Relaxed structures: Pnnm PtO2(110) on Pn-3m SiC2N4(110)

3 cells of PtO2(110) on 1 of SiC2N4(110), with [1-10] along [001]; the film is strained by +4.0% and −0.8% in the plane and −0.1% along its normal. The learned potential PET-MAD placed the film on the substrate, for up to three pairs of terminations. DFT then relaxed up to 6 Å on each side of the interface, with the rest of the substrate held and the rest of the film rigid, and the same atoms of each slab alone.

The interface (16 C, 32 N, 84 O, 42 Pt and 8 Si atoms), relaxed in r2SCAN+rVV10:
182
Lattice="6.6394 0 0 0 9.3895 0 0 0 56" pbc="T T F"
N 1.834 4.974 7.589
C 1.459 5.056 8.706
N 1.134 5.14 9.931
N 4.663 1.501 10.812
C 5.068 2.673 10.928
N 5.552 3.739 10.998
Si 6.593 5.148 11.034
N 5.458 6.465 10.951
C 4.733 7.362 11.165
N 3.877 8.237 11.409
Si 3.689 0.442 11.563
N 2.428 1.003 12.465
N 0.524 5.235 12.625
C 1.696 0.453 13.288
C 1.457 4.982 13.351
N 0.966 0 14.096
N 2.354 4.695 14.096
Si 0 0 15.462
N 5.674 1.366 15.462
C 4.98 2.347 15.462
N 4.286 3.329 15.462
Si 3.32 4.695 15.462
N 4.286 6.061 15.462
C 4.98 7.042 15.462
N 5.674 8.024 15.462
N 0.966 0 16.828
N 2.354 4.695 16.828
C 1.66 0 17.81
C 1.66 4.695 17.81
N 2.354 0 18.791
N 0.966 4.695 18.791
Si 3.32 0 20.157
N 4.286 1.366 20.157
C 4.98 2.347 20.157
N 5.674 3.329 20.157
Si 0 4.695 20.157
N 5.674 6.061 20.157
C 4.98 7.042 20.157
N 4.286 8.024 20.157
N 2.207 9.361 21.41
N 0.984 4.689 21.526
C 1.04 0.092 21.747
N 6.551 0.199 22.169
C 1.456 4.849 22.623
N 5.711 2.127 23.668
C 5.107 3.157 23.739
N 4.53 4.242 23.709
N 1.915 5.015 23.731
Si 6.225 0.5 23.945
N 5.028 8.563 24.062
N 1.223 9.365 24.261
C 4.424 7.641 24.492
C 2.228 0.536 24.616
Si 3.335 4.987 24.659
N 3.271 1.042 25.027
N 3.678 6.753 25.012
O 6.132 0.838 25.764
O 6.372 4.071 25.851
O 6.404 7.144 25.892
O 1.854 2.504 26.712
O 1.878 5.649 26.752
Pt 3.155 4.101 26.855
O 1.895 8.732 26.873
Pt 3.156 0.952 27.026
Pt 6.434 2.501 27.008
Pt 6.486 5.599 27.081
Pt 3.196 7.163 27.057
Pt 6.465 8.704 27.069
O 4.408 2.543 27.198
O 4.451 5.589 27.344
O 4.44 8.738 27.307
O 6.587 0.922 28.245
O 0.11 3.998 28.278
O 0.099 7.172 28.312
O 2.803 0.927 29.034
O 2.843 4.023 29.048
O 2.777 7.182 29.018
O 5.113 2.477 29.971
O 5.131 5.603 29.979
O 5.124 8.733 29.987
Pt 6.394 0.915 30.231
Pt 6.399 4.029 30.239
Pt 3.078 5.593 30.24
Pt 3.077 8.744 30.246
Pt 3.066 2.483 30.254
Pt 6.407 7.172 30.254
O 1.029 2.471 30.519
O 1.038 5.596 30.513
O 1.034 8.747 30.514
O 3.386 0.911 31.457
O 3.386 4.041 31.457
O 3.386 7.171 31.457
O 6.076 0.918 32.21
O 6.076 4.048 32.21
O 6.076 7.178 32.21
O 1.803 2.475 33.151
O 1.803 5.604 33.151
O 1.803 8.734 33.151
Pt 3.079 0.916 33.427
Pt 6.399 2.479 33.427
Pt 3.079 4.046 33.427
Pt 6.399 5.609 33.427
Pt 3.079 7.176 33.427
Pt 6.399 8.739 33.427
O 4.356 2.486 33.711
O 4.356 5.616 33.711
O 4.356 8.746 33.711
O 0.084 0.911 34.644
O 0.084 4.041 34.644
O 0.084 7.171 34.644
O 2.773 0.918 35.397
O 2.773 4.048 35.397
O 2.773 7.178 35.397
O 5.14 2.475 36.339
O 5.14 5.604 36.339
O 5.14 8.734 36.339
Pt 6.416 0.916 36.615
Pt 3.097 2.479 36.614
Pt 6.416 4.046 36.615
Pt 3.097 5.609 36.614
Pt 6.416 7.176 36.615
Pt 3.097 8.739 36.614
O 1.053 2.486 36.899
O 1.053 5.616 36.899
O 1.053 8.746 36.899
O 3.421 0.911 37.832
O 3.421 4.041 37.832
O 3.421 7.171 37.832
O 6.11 0.918 38.585
O 6.11 4.048 38.585
O 6.11 7.178 38.585
O 1.837 2.475 39.526
O 1.837 5.604 39.526
O 1.837 8.734 39.526
Pt 3.113 0.916 39.803
Pt 6.434 2.479 39.802
Pt 3.113 4.046 39.803
Pt 6.434 5.609 39.802
Pt 3.113 7.176 39.803
Pt 6.434 8.739 39.802
O 4.39 2.486 40.087
O 4.39 5.616 40.087
O 4.39 8.746 40.087
O 0.118 0.911 41.02
O 0.118 4.041 41.02
O 0.118 7.171 41.02
O 2.808 0.918 41.773
O 2.808 4.048 41.773
O 2.808 7.178 41.773
O 5.151 2.481 42.724
O 5.151 5.611 42.724
O 5.151 8.741 42.724
Pt 6.425 0.917 42.989
Pt 3.102 2.482 42.99
Pt 6.425 4.047 42.989
Pt 3.102 5.612 42.99
Pt 6.425 7.177 42.989
Pt 3.102 8.742 42.99
O 1.066 2.482 43.269
O 1.066 5.611 43.269
O 1.066 8.741 43.269
O 3.411 0.917 44.214
O 3.411 4.047 44.214
O 3.411 7.176 44.214
O 6.11 0.919 44.931
O 6.11 4.049 44.931
O 6.11 7.179 44.931
Pt 2.97 0.922 46.174
O 1.691 2.486 46.233
Pt 6.279 2.485 46.185
Pt 2.97 4.052 46.174
O 1.691 5.616 46.233
Pt 6.279 5.615 46.185
Pt 2.97 7.182 46.174
O 1.691 8.746 46.233
Pt 6.279 8.744 46.185
O 4.241 2.485 46.443
O 4.241 5.615 46.443
O 4.241 8.745 46.443
O 6.367 0.919 47.385
O 6.367 4.049 47.385
O 6.367 7.179 47.385

The strained slab of Pnnm PtO2(110) alone (84 O and 42 Pt atoms), relaxed in r2SCAN+rVV10:
126
Lattice="6.6394 0 0 0 9.3895 0 0 0 34.56" pbc="T T F"
O 5.955 0.885 6.484
O 5.954 4.015 6.484
O 5.954 7.145 6.484
O 1.421 2.45 7.445
O 1.421 5.58 7.446
O 1.421 8.71 7.445
O 3.954 2.45 7.555
O 3.953 5.58 7.554
O 3.954 8.71 7.555
Pt 2.688 0.886 7.744
Pt 6.006 2.45 7.689
Pt 2.688 4.015 7.744
Pt 6.006 5.58 7.689
Pt 2.688 7.146 7.744
Pt 6.006 8.71 7.689
O 6.132 0.885 8.937
O 6.132 4.015 8.937
O 6.132 7.145 8.937
O 2.223 0.883 9.704
O 2.223 4.014 9.704
O 2.223 7.143 9.704
O 4.546 2.45 10.588
O 4.546 5.58 10.589
O 4.546 8.71 10.588
Pt 5.832 0.886 10.896
Pt 2.509 2.448 10.921
Pt 5.832 4.016 10.896
Pt 2.509 5.578 10.922
Pt 5.832 7.146 10.896
Pt 2.509 8.708 10.921
O 0.461 2.45 11.187
O 0.46 5.58 11.187
O 0.46 8.71 11.187
O 2.815 0.883 12.123
O 2.815 4.012 12.123
O 2.815 7.142 12.123
O 5.505 0.89 12.876
O 5.505 4.02 12.876
O 5.505 7.149 12.876
O 1.232 2.446 13.817
O 1.232 5.576 13.817
O 1.232 8.706 13.817
Pt 2.508 0.888 14.093
Pt 5.828 2.451 14.093
Pt 2.508 4.018 14.093
Pt 5.828 5.581 14.093
Pt 2.508 7.148 14.093
Pt 5.828 8.711 14.093
O 3.785 2.458 14.377
O 3.785 5.588 14.377
O 3.785 8.717 14.377
O 6.152 0.883 15.31
O 6.152 4.012 15.31
O 6.152 7.142 15.31
O 2.202 0.89 16.063
O 2.202 4.02 16.063
O 2.202 7.149 16.063
O 4.569 2.446 17.005
O 4.569 5.576 17.005
O 4.569 8.706 17.005
Pt 5.845 0.888 17.281
Pt 2.526 2.451 17.28
Pt 5.845 4.018 17.281
Pt 2.526 5.581 17.28
Pt 5.845 7.148 17.281
Pt 2.526 8.711 17.28
O 0.483 2.458 17.565
O 0.483 5.588 17.565
O 0.483 8.717 17.565
O 2.85 0.883 18.498
O 2.85 4.012 18.498
O 2.85 7.142 18.498
O 5.539 0.89 19.251
O 5.539 4.02 19.251
O 5.539 7.149 19.251
O 1.267 2.446 20.192
O 1.267 5.576 20.192
O 1.267 8.706 20.192
Pt 2.542 0.888 20.469
Pt 5.863 2.451 20.468
Pt 2.542 4.018 20.469
Pt 5.863 5.581 20.468
Pt 2.542 7.148 20.469
Pt 5.863 8.711 20.468
O 3.82 2.458 20.752
O 3.82 5.588 20.752
O 3.82 8.717 20.752
O 6.187 0.883 21.685
O 6.187 4.012 21.685
O 6.187 7.142 21.685
O 2.237 0.89 22.439
O 2.237 4.02 22.439
O 2.237 7.149 22.439
O 4.58 2.453 23.39
O 4.58 5.583 23.39
O 4.58 8.713 23.39
Pt 5.854 0.889 23.654
Pt 2.531 2.454 23.656
Pt 5.854 4.019 23.654
Pt 2.531 5.583 23.656
Pt 5.854 7.149 23.654
Pt 2.531 8.713 23.656
O 0.495 2.453 23.935
O 0.495 5.583 23.935
O 0.495 8.713 23.935
O 2.84 0.888 24.88
O 2.84 4.018 24.88
O 2.84 7.148 24.88
O 5.539 0.891 25.597
O 5.539 4.021 25.597
O 5.539 7.151 25.597
Pt 2.399 0.894 26.84
Pt 2.399 4.024 26.84
Pt 2.399 7.153 26.84
O 1.12 2.458 26.898
Pt 5.708 2.457 26.851
O 1.12 5.588 26.898
Pt 5.708 5.586 26.851
O 1.12 8.717 26.898
Pt 5.708 8.716 26.851
O 3.67 2.457 27.109
O 3.67 5.587 27.109
O 3.67 8.717 27.109
O 5.796 0.891 28.05
O 5.796 4.021 28.05
O 5.796 7.15 28.05
